Relaxed structures from a DFT study of the gas-phase oxidative addition RhCl(CO) + SiH2Cl2 → RhH(SiHCl2)Cl(CO)

They can include metastable forms and fragments. Learned potentials proposed many of the starting structures.

A free molecule (1 C, 3 Cl, 2 H, 1 O, 1 Rh and 1 Si atoms, singlet), relaxed in ωB97X-D3(BJ):
9
pbc="F F F"
Rh 0.529 -1.13 0.263
C 1.726 -0.284 -0.915
O 2.461 0.231 -1.61
Cl -0.908 -2.219 1.595
Cl -2.072 -0.026 -1.554
Si -0.949 0.543 0.059
H -1.821 0.758 1.221
Cl -0.087 2.351 -0.369
H 1.121 -0.225 1.311

An intermediate (1 C, 3 Cl, 2 H, 1 O, 1 Rh and 1 Si atoms, triplet), relaxed in ωB97X-D3(BJ):
9
pbc="F F F"
Rh 0.897 -0.176 0.975
C -0.106 0.84 2.302
O -0.713 1.445 3.045
Cl 2.445 -1.401 -0.243
Cl -1.121 -1.653 -0.057
Si -0.334 -0.166 -1.258
H 0.397 -0.724 -2.394
H 0.451 0.9 -0.447
Cl -1.916 0.935 -1.923
